Relaxed structures: amorphous Ge40Se32S28

A learned potential made each cell by melting and quenching, and DFT then relaxed it at 0 K.

A cell of the glass, with its volume free (40 Ge, 28 S and 32 Se atoms), relaxed in r2SCAN+rVV10:
100
Lattice="13.9578 0 0 0 13.9578 0 0 0 13.9578" pbc="T T T"
Ge 5.316 0.831 0.149
S 5.688 2.967 0.549
Se 3.139 0.141 0.754
Ge 10.003 5.899 0.801
S 11.963 4.829 0.938
Se 13.936 7.805 0.855
Se 9.901 8.207 0.963
S 7.076 13.84 1.171
Ge 7.844 2.36 1.341
S 4.594 10.916 1.458
S 12.346 10.935 1.517
Se 10.881 0.714 1.646
Se 3.599 7.35 2.07
Ge 5.929 6.251 2.513
Ge 3.665 12.625 2.558
Se 8.841 5.101 2.747
Ge 11.366 12.562 2.681
Se 6.918 8.481 3.049
Ge 4.742 9.284 2.953
Se 3.895 3.135 3.411
Se 1.464 12.338 3.408
Ge 7.158 13.799 3.602
S 0.77 8.62 3.725
S 7.47 2.286 3.813
Se 9.59 11.5 3.856
S 1.022 5.148 3.998
S 11.607 3.023 4.257
Se 12.048 6.795 4.301
Ge 10.555 4.963 4.399
Ge 2.468 7.115 4.413
Se 4.827 13.507 4.357
Se 12.527 13.318 4.611
Ge 1.681 10.367 4.714
Ge 5.799 3.371 4.915
Ge 2.3 3.631 5.051
Se 3.984 9.866 5.153
Ge 5.193 5.89 5.295
Ge 10.389 12.927 5.681
Ge 11.747 9.174 5.847
Se 0.855 2.033 5.977
Ge 13.703 5.94 6.033
S 9.193 8.605 6.012
Ge 12.799 3.432 6.207
S 7.309 11.717 6.339
Se 9.314 4.876 6.451
Ge 9.001 1.014 6.57
S 5.355 1.818 6.57
S 0.474 10.471 6.595
Se 3.439 4.956 6.888
Se 6.16 7.441 6.956
Ge 8.784 10.377 7.387
Ge 9.87 6.944 7.481
Se 10.954 11.34 7.539
Ge 11.097 2.126 7.657
Se 12.046 7.677 7.907
Ge 2.11 11.297 8.044
Ge 4.854 3.335 8.086
Ge 6.967 12.493 8.446
Se 3.081 8.875 8.482
Se 4.69 13.104 8.578
S 8.428 0.223 8.778
Se 6.891 4.17 8.951
Ge 6.663 6.52 9.061
Se 12.147 0.368 9.172
S 10.542 3.433 9.47
Ge 0.903 7.914 9.524
Se 7.669 10.417 9.499
Se 8.912 7.135 9.606
S 0.175 3.116 9.711
S 2.084 5.846 9.671
Se 3.543 2.693 9.926
Se 0.543 11.099 9.961
Ge 10.105 13.067 10.383
Ge 4.215 0.499 10.524
Ge 12.193 2.365 10.499
Ge 3.7 8.89 10.779
Ge 0.58 4.888 10.968
Ge 5.536 7.288 11.192
S 2.146 0.066 11.253
S 12.702 6.163 11.359
Se 4.314 10.969 11.628
Ge 2.079 11.818 11.591
Se 9.178 0.829 11.949
S 1.808 8.058 11.85
S 5.852 0.171 11.977
S 12.328 9.542 12.059
S 5.006 5.534 12.415
S 12.381 12.952 12.468
Ge 9.317 8.63 12.567
S 12.444 2.331 12.692
S 6.741 8.412 12.8
Se 8.672 5.108 12.971
S 1.152 4.581 13.116
Ge 0.378 9.344 13.067
Ge 11.079 0.633 13.235
Se 9.163 11.095 13.188
Ge 11.473 11.137 13.4
Ge 13.35 5.915 13.51
S 1.269 11.294 13.633
Ge 6.662 6.254 13.858

A cell of the glass, with its volume free (40 Ge, 28 S and 32 Se atoms), relaxed in r2SCAN+rVV10:
100
Lattice="13.9015 0 0 0 13.9015 0 0 0 13.9015" pbc="T T T"
Ge 11.221 4.1 0.001
S 11.484 1.899 0.06
S 8.954 0.076 0.253
S 3.75 1.587 0.293
Ge 13.641 1.531 0.639
S 3.279 5.831 0.806
Se 3.266 11.921 0.997
S 7.371 6.486 1.14
Se 0.57 8.486 1.238
Se 7.061 3.072 1.447
Ge 9.546 6.884 1.546
Ge 5.668 1.039 1.58
Se 10.683 11.127 1.796
Ge 7.313 12.769 1.831
Se 13.681 13.316 1.831
Se 0.755 3.161 1.894
Ge 2.508 7.468 2.127
Se 10.542 4.785 2.166
Ge 9.626 1.25 2.443
S 4.382 8.637 2.439
Ge 11.387 13.239 2.926
Ge 13.744 10.401 2.997
Ge 3.653 10.689 2.991
Ge 13.186 7.065 3.089
Se 9.799 8.328 3.369
Ge 1.114 1.138 3.5
S 4.792 1.623 3.649
S 8.137 13.828 3.634
Ge 6.342 3.2 3.671
Se 1.639 6.334 4.022
S 1.853 10.601 4.232
Se 5.356 11.77 4.235
Se 5.277 5.319 4.275
S 12.994 1.577 4.566
S 12.992 8.851 4.677
S 11.78 12.142 4.847
S 8.117 3.104 5.067
Ge 9.755 6.617 5.075
Ge 11.923 5.071 5.399
Ge 7.223 6.366 5.436
S 6.408 8.465 5.392
Ge 3.426 4.093 5.82
Ge 1.139 8.267 5.854
Ge 12.884 13.76 6.049
S 8.428 11.432 6.225
Ge 4.178 12.159 6.314
Se 2.452 13.752 6.3
Ge 7.924 9.306 6.767
Ge 0.744 12.041 6.799
Ge 7.135 3.505 7.044
Se 9.852 8.011 7.027
Se 13.302 6.687 7.057
S 3.485 10.224 7.093
Se 4.956 2.59 7.183
Se 0.496 2.969 7.344
Se 10.622 4.426 7.353
Se 11.129 0.738 7.47
S 3.061 5.739 7.497
S 7.004 5.669 7.554
S 5.551 13.194 7.791
Ge 0.991 5.175 8.005
Ge 12.112 2.784 8.121
Ge 7.25 11.826 8.053
S 7.012 9.758 8.8
Se 11.51 10.502 8.787
Se 8.08 2.509 8.92
S 1.005 12.453 9.181
Se 1.058 8.901 9.266
Ge 2.885 10.678 9.329
Se 8.494 13.205 9.587
Ge 5.824 3.021 9.822
Ge 13.646 10.713 9.897
Se 11.413 6.77 10.202
S 0.999 5.389 10.313
Ge 10.429 11.947 10.297
S 12.128 2.892 10.382
Se 3.137 1.865 10.492
S 11.776 13.658 10.629
Ge 12.759 4.951 10.926
Se 7.737 7.26 11.21
Se 4.46 5.288 11.352
Se 4.625 12.42 11.555
S 6.549 1.455 11.826
Ge 2.493 3.89 11.99
Ge 9.846 6.544 11.966
Ge 7.234 13.041 12.001
Ge 4.405 0.91 12.225
S 9.772 10.956 12.188
Se 3.162 8.92 12.33
Se 13.637 10.771 12.272
Se 0.613 0.648 12.523
S 9.506 4.404 12.521
Ge 12.708 12.964 12.537
Ge 4.31 6.933 13.035
S 13.11 5.034 13.149
Ge 6.655 7.685 13.309
Ge 4.473 10.656 13.304
Se 10.67 7.948 13.693
Se 6.725 10.052 13.742
Ge 10.559 12.385 13.754

A cell of the glass, with its volume free (40 Ge, 28 S and 32 Se atoms), relaxed in r2SCAN+rVV10:
100
Lattice="14.0175 0 0 0 14.0175 0 0 0 14.0175" pbc="T T T"
Ge 11.716 2.822 0.013
Ge 6.854 13.419 0.097
Ge 1.905 1.511 0.182
Ge 10.232 7.048 0.181
S 13.572 8.976 0.36
Ge 0.494 11.027 0.369
Ge 5.132 6.577 0.569
Se 3.256 3.501 0.697
Se 6.457 8.544 0.799
S 9.816 9.315 0.803
Ge 5.6 1.48 0.902
Se 9.558 3.177 0.966
Se 2.729 10.609 0.981
S 3.096 7.141 1.23
Ge 13.601 0.307 1.372
S 13.266 3.574 1.416
Ge 3.727 12.69 1.387
Ge 8.055 6.764 1.52
Se 5.894 11.828 1.622
S 6.346 5.219 1.846
S 13.371 12.139 1.944
Ge 12.561 1.984 2.931
Ge 9.877 9.325 3.034
Se 2.637 13.95 3.105
Ge 10.222 2.978 3.309
S 1.966 4.463 3.323
Se 12.236 9.434 3.296
Ge 2.82 6.518 3.367
Se 12.546 6.032 3.743
S 8.582 11.039 3.739
Se 8.781 7.347 3.808
Se 8.471 1.492 4.09
Se 1.388 8.19 4.21
Se 4.871 2.814 4.44
S 4.274 10.648 4.537
Ge 0.17 4.61 4.649
Se 4.735 6.874 4.713
Ge 4.292 0.513 4.764
S 13.718 2.408 4.828
Ge 10.594 5.079 4.797
S 6.071 13.244 4.825
S 11.571 12.73 4.988
Ge 3.417 8.764 5.324
Ge 12.502 10.709 5.294
Ge 6.954 2.629 5.569
Se 0.782 11.216 5.565
Ge 9.745 11.577 5.573
S 7.422 4.689 6.282
Ge 5.05 11.763 6.375
S 3.143 0.127 6.633
Se 10.772 9.699 6.62
Ge 2.251 2.337 6.734
Se 0.958 5.362 6.728
Ge 11.462 4.214 7.064
Se 8.574 12.899 7.126
S 6.554 1.334 7.377
S 3.181 8.89 7.527
Se 7.249 9.278 7.513
S 10.061 2.476 7.568
Ge 1.286 10.113 7.623
Ge 13.709 3.855 8.121
Ge 8.694 4.154 8.104
S 0.567 1.81 8.248
Se 13.576 8.632 8.194
Se 10.277 5.847 8.483
Se 3.7 4.039 8.672
S 12.226 12.278 8.84
Ge 5.643 2.601 8.941
Ge 10.06 12.627 8.989
Ge 6.671 11.003 9.205
Se 1.822 11.822 9.169
Ge 7.199 7.707 9.346
Ge 12.36 10.11 9.72
S 0.348 5.163 9.859
Se 7.356 3.854 10.025
S 4.561 1.117 10.231
Se 9.521 0.49 10.342
S 9.055 11.035 10.343
Ge 3.339 2.903 10.808
Se 5.843 9.152 10.827
Ge 0.544 10.671 10.815
S 12.412 7.378 11.491
Se 1.997 8.879 11.471
Se 1.192 2.046 11.7
Ge 8.557 12.842 11.714
Ge 13.981 4.227 11.809
Se 9.139 7.637 11.946
S 6.374 12.79 11.931
S 11.795 3.844 12.041
Ge 11.199 9.309 11.957
S 4.97 6.036 12.433
Se 0.292 12.376 12.475
Ge 0.264 7.77 12.594
Ge 7.603 9.549 12.69
Ge 4.559 3.852 12.757
Se 6.539 2.642 12.982
Se 1.083 5.632 13.351
S 3.79 0.13 13.627
S 12.183 0.678 13.636
Se 9.196 12.813 13.971

A cell of the glass, with its volume free (40 Ge, 28 S and 32 Se atoms), relaxed in r2SCAN+rVV10:
100
Lattice="14.0237 0 0 0 14.0237 0 0 0 14.0237" pbc="T T T"
Se 7.763 0.143 0.207
S 13.959 14.005 0.176
S 6.642 3.817 0.327
Se 3.214 5.259 0.33
S 0.124 6.939 0.849
Se 10.926 2.102 1.081
S 11.09 12.297 1.07
Ge 7.025 6.139 1.174
Se 6.792 9.964 1.258
Ge 4.815 3.986 1.472
Ge 12.235 0.174 1.565
Se 0.091 3.109 1.56
Se 3.538 11.895 1.664
S 0.101 10.752 1.798
S 3.811 2.181 2.336
Se 10.415 8.824 2.329
Ge 13.841 5.35 2.393
Se 8.961 5.502 2.613
Ge 4.983 10.358 2.771
Ge 1.926 3.167 3.032
Ge 8.424 9.912 3.005
Se 7.361 1.84 3.067
Ge 1.297 12.475 3.123
S 5.486 5.299 3.222
Se 3.698 8.414 3.243
Ge 11.963 11.35 3.155
Se 1.895 5.481 3.603
Ge 7.401 4.138 3.669
S 8.934 12.044 3.668
S 12.133 5.499 3.783
Se 12.8 13.785 3.802
S 7.425 8.86 4.678
Ge 5.441 11.565 4.892
S 4.256 13.391 4.926
S 10.427 2.058 5.045
Se 1.732 1.979 5.111
Se 1.019 10.888 5.125
Ge 2.765 9.289 5.243
Ge 8.223 1.801 5.257
Ge 9.261 7.478 5.456
Ge 7.764 11.986 5.605
Ge 13.127 5.677 5.844
S 7.453 3.845 5.907
Ge 3.575 3.83 6.164
Ge 0.163 3.392 6.432
Se 10.662 9.321 6.422
S 4.514 10.149 6.442
S 2.15 7.65 6.584
Se 7.628 0.084 6.721
Ge 13.866 8.032 6.756
Ge 3.097 12.337 6.943
Ge 10.88 2.951 7.039
Se 11.096 5.303 7.119
Ge 9.002 10.713 7.354
Se 4.851 2.234 7.512
S 12.843 2.004 7.561
Ge 7.821 7.49 7.733
Se 1.319 0.212 7.933
S 1.856 3.945 7.992
Se 5.599 6.49 8.037
Ge 2.814 1.911 8.549
Se 10.425 12.285 8.55
Se 9.386 2.377 8.749
Se 7.418 9.618 8.744
Se 13.501 10.605 8.69
S 4.74 12.83 8.789
S 13.719 6.936 8.897
Ge 1.904 10.864 8.96
Se 8.618 5.854 9.736
Ge 12.958 8.695 9.923
S 3.02 9.203 10.029
Ge 6.227 5.916 10.218
Se 7.373 0.461 10.318
Ge 0.53 0.304 10.384
Se 10.66 9.031 10.393
Ge 9.234 13.016 10.412
Ge 3.719 13.214 10.63
Ge 10.942 2.669 10.659
Se 2.818 1.534 10.939
S 5.244 4.033 10.937
S 1.675 12.277 10.946
Se 2.058 5.963 11.142
Ge 9.967 7.007 11.434
Se 10.99 0.081 11.717
S 8.313 11.445 11.72
Ge 2.05 8.245 11.768
S 5.595 7.218 11.915
S 13.886 8.911 12.04
S 9.11 3.109 12.109
Se 11.857 5.698 12.065
Ge 4.128 5.524 12.208
Ge 6.976 13.178 12.243
Se 4.713 12.676 12.689
S 8.819 7.639 13.204
Ge 9.592 1.336 13.308
Ge 12.409 7.517 13.537
S 2.955 8.766 13.737
Ge 10.429 9.286 13.843
Ge 13.204 11.794 13.818
Ge 2.02 10.863 14.022

A cell of the glass, with its volume free (40 Ge, 28 S and 32 Se atoms), relaxed in r2SCAN+rVV10:
100
Lattice="13.8622 0 0 0 13.8622 0 0 0 13.8622" pbc="T T T"
Se 7.647 0.355 0.057
Ge 10.5 9.231 0.111
S 5.447 3.657 0.477
Se 11.057 5.26 0.578
Ge 4.641 1.489 0.67
Se 7.59 6.694 0.75
Se 2.039 2.342 0.919
S 1.028 5.478 0.853
S 13.198 13.62 1.115
S 5.346 9.591 1.254
S 12.088 10.343 1.321
S 8.729 10.21 1.397
Ge 10.377 3.021 1.549
S 1.861 9.054 1.475
Se 3.006 12.457 1.762
Ge 1.315 0.249 1.882
Ge 13.051 6.378 2.009
Ge 9.329 5.903 2.132
Ge 6.091 7.728 2.244
S 9.999 13.413 2.253
Ge 7.858 0.577 2.648
S 8.613 3.89 2.753
S 4.325 6.426 2.765
Ge 12.248 2.233 2.992
Se 4.559 1.862 3.213
Ge 2.84 8.037 3.217
Se 6.533 12.34 3.31
Ge 8.908 9.305 3.356
Ge 4.496 13.413 3.381
Se 10.39 7.452 3.619
S 12.631 4.531 3.66
Se 0.197 10.84 3.875
Se 0.84 0.764 4.19
S 6.984 8.396 4.156
S 3.873 9.804 4.158
Ge 10.564 12.805 4.27
Se 0.954 7.506 4.555
Ge 13.112 12.841 4.72
Ge 10.809 2.234 5.142
Se 9.456 10.815 5.098
Ge 2.169 10.814 5.161
Se 3.188 13.02 5.583
Se 9.514 4.218 5.659
Se 1.855 4.18 5.848
Ge 13.337 4.501 5.843
Se 9.544 0.367 5.893
Ge 1.981 6.445 6.466
Se 4.301 6.939 6.484
Se 12.71 2.356 6.709
S 12.352 9.405 6.737
Ge 4.133 2.045 6.814
Se 5.981 10.481 6.849
Se 13.539 12.96 7.081
S 2.038 9.982 7.219
Se 6.173 0.545 7.345
Ge 10.498 8.143 7.261
Ge 4.097 9.117 7.373
Ge 4.856 12.524 7.357
Ge 12.411 6.277 7.469
Ge 12.153 11.262 7.909
Ge 9.383 4.36 7.98
S 7.802 6.017 8.023
S 4.552 3.971 8.42
Se 0.708 6.82 8.45
S 2.578 1.407 8.51
S 10.026 11.767 8.462
S 8.111 2.78 8.948
Ge 6.663 4.456 9.147
Se 11.352 4.913 9.293
S 3.619 12.436 9.267
Ge 12.871 2.717 9.43
Se 4.169 8.619 9.685
Ge 7.278 8.87 9.708
Se 11.131 1.062 9.794
S 9.883 8.487 9.866
Ge 3.697 2.529 10.034
Se 12.941 10.795 10.106
S 6.929 11.312 10.179
Ge 10.579 10.556 10.275
Ge 4.694 10.848 10.325
Se 5.506 1.453 11.159
Se 6.04 5.357 11.208
S 2.336 3.677 11.409
Se 1.308 13.789 11.698
Ge 11.584 0.945 12.145
S 6.984 8.661 12.164
S 8.639 3.482 12.27
S 12.88 2.877 12.449
Ge 6.421 3.332 12.408
S 4.012 10.915 12.432
Se 9.861 11.38 12.373
Ge 1.133 2.104 12.524
Se 13.679 8.315 12.489
Ge 7.307 11.132 12.644
Se 3.635 6.953 12.744
Ge 13.159 12.829 12.748
Ge 4.885 8.922 13.06
Ge 9.507 1.765 13.446
Ge 1.528 7.436 13.818
Ge 0.04 10.484 13.821

A cell of the glass, with its volume free (40 Ge, 28 S and 32 Se atoms), relaxed in r2SCAN+rVV10:
100
Lattice="13.8907 0 0 0 13.8907 0 0 0 13.8907" pbc="T T T"
Ge 0.785 12.878 0.08
Ge 13.48 5.004 0.159
Ge 5.548 7.084 0.206
S 4.679 5.056 0.655
S 5.966 1.603 0.931
Ge 6.486 3.793 1.117
Se 9.747 6.539 1.3
Ge 3.005 13.58 1.826
Se 11.562 11.849 1.962
S 3.054 1.907 2.249
Se 6.407 8.055 2.192
Ge 9.71 10.161 2.237
Se 12.53 8.606 2.293
S 0.951 12.835 2.295
S 9.96 1.57 2.438
Se 13.084 4.629 2.452
Se 4.635 12.13 2.736
Ge 11.592 6.47 2.8
Ge 8.002 6.46 2.947
S 2.104 9.4 2.857
Se 8.136 12.214 2.941
Ge 10.193 13.378 3.054
S 7.212 4.345 3.179
Ge 0.251 9.041 4.018
Ge 3.266 10.811 4.21
Ge 11.138 2.4 4.336
Ge 2.682 1.92 4.418
S 2.234 4.025 4.905
S 10.952 6.126 4.858
Se 9.812 9.636 4.93
Se 0.662 0.737 4.97
Ge 8.937 7.353 5.106
Ge 7.607 10.909 5.072
Se 11.367 13.695 5.244
S 0.142 7.153 5.255
Ge 1.515 12.274 5.27
S 3.796 7.408 5.407
Se 13.463 10.886 5.367
Se 4.606 1.028 5.459
S 6.632 8.307 5.606
Se 9.184 2.96 5.853
Ge 4.42 9.652 6.31
Ge 1.888 7.315 6.593
Ge 5.813 4.114 6.731
Ge 5.599 6.685 6.796
Se 7.809 12.697 6.784
S 12.807 3.297 6.893
Ge 3.218 4.053 6.958
S 8.757 6.566 7.209
Ge 10.038 13.161 7.185
Ge 3.547 0.554 7.516
Ge 13.849 1.301 7.544
Ge 10.725 2.855 7.571
Se 2.031 9.402 7.631
Se 2.258 12.501 7.565
Ge 10.932 6.796 7.995
Se 11.287 11.274 8.031
S 2.215 2.274 8.153
Se 1.823 5.585 8.172
S 10.473 0.917 8.7
Se 5.291 7.751 8.952
Se 5.203 0.162 9.092
Se 6.417 4.194 9.164
Se 10.251 4.515 9.367
Ge 2.775 8.553 9.916
Ge 10.175 10.667 10.044
Se 10.143 8.192 10.127
Se 13.742 9.224 10.105
S 8.247 11.802 10.204
Ge 5.504 2.197 10.298
S 13.37 2.411 10.319
S 13.398 6.085 10.388
S 0.192 13.079 10.418
Se 3.482 10.814 10.505
Ge 4.986 5.832 10.646
Ge 12.204 4.252 10.788
S 7.377 1.25 11.096
Ge 12.109 0.29 11.247
Ge 7.31 8.973 11.174
Ge 13.533 11.168 11.353
Se 3.942 3.04 11.694
Ge 12.287 7.877 11.717
Ge 1.692 5.931 11.859
Ge 1.293 1.758 11.989
Ge 5.149 10.067 12.036
Se 11.28 11.245 12.083
Se 7.018 6.691 12.24
Ge 7.899 11.892 12.488
S 5.727 12.175 12.813
Se 11.418 4.385 13.002
S 8.447 9.86 13.149
S 1.343 3.862 13.232
Ge 7.593 1.562 13.279
S 0.564 10.779 13.353
Se 3.807 8.562 13.517
S 2.877 13.57 13.473
Se 13.181 0.77 13.577
S 8.192 3.706 13.552
S 0.549 6.976 13.638
Se 9.152 13.66 13.553
